Relaxed surfaces of YSb5O14 (P21)

Miller indices refer to the conventional cell with roughly a = 17.8 Å, b = 4.9 Å, c = 5.5 Å, beta = 92.5°. A slab's termination, or an adsorbate's site, needn't be the most stable one. Unless it was free, the lattice is the bulk crystal's, which may come from another functional.

A (100) slab with H2O added as an adsorbate (2 H, 29 O, 10 Sb and 2 Y atoms), relaxed in r2SCAN with the first 13 atoms held:
43
Lattice="4.8592 0 0 0 5.5491 0 0 0 31.9468" pbc="T T F"
O 1.485 1.946 6.319
O 0.956 4.721 6.34
Sb 2.33 0.329 7.104
O 3.956 1.383 7.144
Sb 0.111 3.096 7.105
O 3.347 4.16 7.158
O 1.625 0.43 8.888
O 0.824 3.139 8.891
O 3.336 2.265 10.145
O 3.97 5.021 10.123
Sb 2.488 0.601 10.583
Sb 4.844 3.388 10.582
O 1.494 4.516 11.292
O 0.973 1.738 11.508
O 3.239 0.632 12.506
O 4.205 3.296 12.585
Sb 4.779 1.569 13.313
Y 2.321 4.282 13.332
O 0.637 5.49 14.003
O 1.313 2.538 14.361
O 3.742 1.506 15.089
O 3.065 4.107 15.444
Sb 2.35 2.48 16.138
Y 4.758 5.302 16.116
O 1.792 0.741 16.855
O 0.804 3.399 16.945
O 3.405 2.307 17.948
O 3.946 5.068 18.165
Sb 2.422 0.655 18.838
Sb 0.061 3.442 18.897
O 0.917 1.773 19.298
O 1.57 4.562 19.286
O 3.281 0.918 20.524
O 4.097 3.615 20.618
O 1.49 4.699 22.214
Sb 2.547 0.805 22.282
O 0.908 1.842 22.332
Sb 4.772 3.571 22.443
O 3.354 2.391 23.15
O 3.843 5.175 23.166
H 1.36 2.708 24.439
H 1.487 4.213 24.419
O 0.824 3.512 24.538

A (100) slab with H2O added as an adsorbate (2 H, 29 O, 10 Sb and 2 Y atoms), relaxed in r2SCAN with the first 13 atoms held:
43
Lattice="4.8592 0 0 0 5.5491 0 0 0 31.9468" pbc="T T F"
O 1.485 1.946 6.319
O 0.956 4.721 6.34
Sb 2.33 0.329 7.104
O 3.956 1.383 7.144
Sb 0.111 3.096 7.105
O 3.347 4.16 7.158
O 1.625 0.43 8.888
O 0.824 3.139 8.891
O 3.336 2.265 10.145
O 3.97 5.021 10.123
Sb 2.488 0.601 10.583
Sb 4.844 3.388 10.582
O 1.494 4.516 11.292
O 0.972 1.733 11.506
O 3.238 0.628 12.506
O 4.207 3.29 12.586
Sb 4.78 1.559 13.312
Y 2.324 4.276 13.328
O 0.632 5.476 14.003
O 1.325 2.521 14.348
O 3.752 1.498 15.09
O 3.059 4.098 15.445
Sb 2.345 2.467 16.129
Y 4.76 5.28 16.118
O 1.81 0.714 16.834
O 0.782 3.357 16.931
O 3.396 2.291 17.951
O 3.962 5.048 18.178
Sb 2.421 0.633 18.811
Sb 0.054 3.412 18.912
O 1.596 4.514 19.211
O 0.902 1.728 19.269
O 3.278 0.923 20.503
O 4.119 3.564 20.667
O 1.518 4.629 21.913
Sb 2.477 0.696 22.209
O 0.892 1.781 22.203
Sb 0.023 3.585 22.476
O 3.824 5.175 23.099
O 3.327 2.354 23.193
H 2.578 2.899 23.539
O 0.865 3.549 24.266
H 0.416 2.914 24.835

A (100) slab with H2O added as an adsorbate (2 H, 29 O, 10 Sb and 2 Y atoms), relaxed in r2SCAN with the first 13 atoms held:
43
Lattice="4.8592 0 0 0 5.5491 0 0 0 31.9468" pbc="T T F"
O 1.485 1.946 6.319
O 0.956 4.721 6.34
Sb 2.33 0.329 7.104
O 3.956 1.383 7.144
Sb 0.111 3.096 7.105
O 3.347 4.16 7.158
O 1.625 0.43 8.888
O 0.824 3.139 8.891
O 3.336 2.265 10.145
O 3.97 5.021 10.123
Sb 2.488 0.601 10.583
Sb 4.844 3.388 10.582
O 1.494 4.516 11.292
O 0.973 1.733 11.506
O 3.237 0.626 12.504
O 4.204 3.289 12.584
Sb 4.781 1.558 13.305
Y 2.322 4.275 13.336
O 0.63 5.477 14.004
O 1.315 2.52 14.354
O 3.737 1.494 15.077
O 3.063 4.086 15.449
Sb 2.345 2.455 16.133
Y 4.741 5.313 16.12
O 1.781 0.729 16.869
O 0.788 3.385 16.916
O 3.396 2.288 17.942
O 3.93 5.067 18.164
Sb 0.056 3.415 18.831
Sb 2.415 0.633 18.892
O 0.897 1.753 19.297
O 1.549 4.527 19.283
O 4.014 3.575 20.515
O 3.246 0.876 20.596
O 0.965 5.369 22.065
O 1.562 2.684 22.187
Sb 4.778 3.727 22.25
Sb 2.521 0.957 22.394
O 3.988 2.105 23.132
O 3.467 4.908 23.152
H 0.534 1.341 24.017
O 1.435 1.102 24.379
H 1.351 0.21 24.739

A (100) slab (28 O, 10 Sb and 2 Y atoms), relaxed in r2SCAN with the first 13 atoms held:
40
Lattice="4.8592 0 0 0 5.5491 0 0 0 31.9468" pbc="T T F"
O 1.485 1.946 6.319
O 0.956 4.721 6.34
Sb 2.33 0.329 7.104
O 3.956 1.383 7.144
Sb 0.111 3.096 7.105
O 3.347 4.16 7.158
O 1.625 0.43 8.888
O 0.824 3.139 8.891
O 3.336 2.265 10.145
O 3.97 5.021 10.123
Sb 2.488 0.601 10.583
Sb 4.844 3.388 10.582
O 1.494 4.516 11.292
O 0.973 1.734 11.507
O 3.237 0.626 12.505
O 4.205 3.289 12.584
Sb 4.779 1.559 13.308
Y 2.32 4.274 13.333
O 0.632 5.478 14.004
O 1.312 2.523 14.357
O 3.738 1.492 15.081
O 3.065 4.085 15.444
Sb 2.345 2.457 16.134
Y 4.743 5.302 16.119
O 1.785 0.722 16.857
O 0.799 3.387 16.932
O 3.399 2.281 17.942
O 3.925 5.047 18.161
Sb 2.414 0.628 18.864
Sb 0.055 3.414 18.86
O 0.903 1.749 19.285
O 1.54 4.542 19.304
O 3.231 0.854 20.571
O 4.067 3.565 20.567
O 0.919 1.809 22.334
O 1.522 4.58 22.346
Sb 2.537 0.745 22.365
Sb 4.757 3.512 22.362
O 3.387 2.359 23.143
O 3.917 5.138 23.121

A (100) slab with NH3 added as an adsorbate (3 H, 1 N, 28 O, 10 Sb and 2 Y atoms), relaxed in r2SCAN with the first 13 atoms held:
44
Lattice="4.8592 0 0 0 5.5491 0 0 0 31.9468" pbc="T T F"
O 1.485 1.946 6.319
O 0.956 4.721 6.34
Sb 2.33 0.329 7.104
O 3.956 1.383 7.144
Sb 0.111 3.096 7.105
O 3.347 4.16 7.158
O 1.625 0.43 8.888
O 0.824 3.139 8.891
O 3.336 2.265 10.145
O 3.97 5.021 10.123
Sb 2.488 0.601 10.583
Sb 4.844 3.388 10.582
O 1.494 4.516 11.292
O 0.97 1.735 11.505
O 3.233 0.628 12.503
O 4.199 3.292 12.584
Sb 4.777 1.561 13.302
Y 2.318 4.282 13.341
O 0.621 5.48 14.01
O 1.312 2.521 14.348
O 3.728 1.502 15.073
O 3.051 4.093 15.461
Sb 2.331 2.456 16.13
Y 4.724 5.335 16.128
O 1.775 0.735 16.873
O 0.758 3.384 16.894
O 3.377 2.3 17.945
O 3.931 5.098 18.184
Sb 0.045 3.417 18.804
Sb 2.408 0.644 18.924
O 1.553 4.514 19.244
O 0.874 1.753 19.289
O 3.978 3.544 20.48
O 3.2 0.894 20.659
O 0.898 5.433 21.847
O 1.553 2.755 22.139
Sb 4.795 3.814 22.163
Sb 2.388 0.941 22.443
O 3.974 2.169 23.148
O 3.461 4.886 23.093
H 4.726 1.643 23.551
N 1.5 1.064 24.293
H 1.613 0.176 24.775
H 2.003 1.755 24.843

A (100) slab with NH3 added as an adsorbate (3 H, 1 N, 28 O, 10 Sb and 2 Y atoms), relaxed in r2SCAN with the first 13 atoms held:
44
Lattice="4.8592 0 0 0 5.5491 0 0 0 31.9468" pbc="T T F"
O 1.485 1.946 6.319
O 0.956 4.721 6.34
Sb 2.33 0.329 7.104
O 3.956 1.383 7.144
Sb 0.111 3.096 7.105
O 3.347 4.16 7.158
O 1.625 0.43 8.888
O 0.824 3.139 8.891
O 3.336 2.265 10.145
O 3.97 5.021 10.123
Sb 2.488 0.601 10.583
Sb 4.844 3.388 10.582
O 1.494 4.516 11.292
O 0.972 1.734 11.506
O 3.236 0.626 12.504
O 4.203 3.29 12.585
Sb 4.779 1.559 13.304
Y 2.32 4.275 13.336
O 0.629 5.478 14.005
O 1.313 2.519 14.353
O 3.734 1.493 15.077
O 3.06 4.085 15.451
Sb 2.342 2.453 16.132
Y 4.737 5.313 16.12
O 1.777 0.729 16.869
O 0.785 3.385 16.914
O 3.393 2.287 17.941
O 3.926 5.069 18.164
Sb 0.052 3.414 18.828
Sb 2.411 0.632 18.895
O 0.895 1.754 19.299
O 1.541 4.529 19.284
O 4 3.567 20.506
O 3.242 0.867 20.604
O 0.955 5.361 22.087
O 1.545 2.679 22.198
Sb 4.767 3.717 22.24
Sb 2.511 0.943 22.402
O 3.951 2.126 23.148
O 3.474 4.892 23.159
H 0.588 1.274 24.157
N 1.562 1.06 24.423
H 1.628 0.181 24.918
H 1.971 1.814 24.96

A (100) slab with NH3 added as an adsorbate (3 H, 1 N, 28 O, 10 Sb and 2 Y atoms), relaxed in r2SCAN with the first 13 atoms held:
44
Lattice="4.8592 0 0 0 5.5491 0 0 0 31.9468" pbc="T T F"
O 1.485 1.946 6.319
O 0.956 4.721 6.34
Sb 2.33 0.329 7.104
O 3.956 1.383 7.144
Sb 0.111 3.096 7.105
O 3.347 4.16 7.158
O 1.625 0.43 8.888
O 0.824 3.139 8.891
O 3.336 2.265 10.145
O 3.97 5.021 10.123
Sb 2.488 0.601 10.583
Sb 4.844 3.388 10.582
O 1.494 4.516 11.292
O 0.973 1.738 11.509
O 3.237 0.626 12.505
O 4.206 3.29 12.587
Sb 4.777 1.559 13.312
Y 2.319 4.27 13.33
O 0.634 5.478 14
O 1.309 2.525 14.364
O 3.739 1.486 15.086
O 3.066 4.084 15.438
Sb 2.349 2.46 16.138
Y 4.752 5.282 16.112
O 1.787 0.715 16.849
O 0.81 3.385 16.951
O 3.401 2.278 17.941
O 3.928 5.031 18.152
Sb 2.413 0.618 18.832
Sb 0.056 3.41 18.894
O 0.902 1.733 19.283
O 1.549 4.538 19.322
O 3.296 0.877 20.506
O 4.054 3.6 20.597
O 1.474 2.611 22.102
Sb 2.513 0.965 22.24
O 0.879 5.47 22.191
Sb 4.767 3.729 22.398
O 3.329 4.917 23.127
O 3.808 2.133 23.17
H 1.819 4.054 24.178
N 0.839 3.87 24.432
H 0.436 4.651 24.935
H 0.739 3.008 24.95

A (100) slab (28 O, 10 Sb and 2 Y atoms), relaxed in r2SCAN with the first 13 atoms held:
40
Lattice="4.8592 0 0 0 5.5491 0 0 0 31.9468" pbc="T T F"
O 1.485 1.946 6.319
O 0.956 4.721 6.34
Sb 2.33 0.329 7.104
O 3.956 1.383 7.144
Sb 0.111 3.096 7.105
O 3.347 4.16 7.158
O 1.625 0.43 8.888
O 0.824 3.139 8.891
O 3.336 2.265 10.145
O 3.97 5.021 10.123
Sb 2.488 0.601 10.583
Sb 4.844 3.388 10.582
O 1.494 4.516 11.292
O 0.974 1.735 11.507
O 3.238 0.625 12.505
O 4.206 3.289 12.585
Sb 4.779 1.559 13.308
Y 2.32 4.272 13.331
O 0.635 5.48 14.002
O 1.311 2.524 14.36
O 3.738 1.492 15.081
O 3.065 4.086 15.442
Sb 2.348 2.459 16.135
Y 4.746 5.3 16.113
O 1.78 0.727 16.858
O 0.804 3.39 16.935
O 3.401 2.284 17.938
O 3.93 5.052 18.154
Sb 2.413 0.628 18.861
Sb 0.058 3.416 18.858
O 0.904 1.749 19.297
O 1.547 4.539 19.312
O 3.254 0.873 20.553
O 4.057 3.587 20.553
Sb 2.544 0.925 22.339
O 1.526 2.635 22.278
Sb 4.761 3.691 22.337
O 0.916 5.413 22.3
O 3.915 2.076 23.125
O 3.382 4.845 23.099
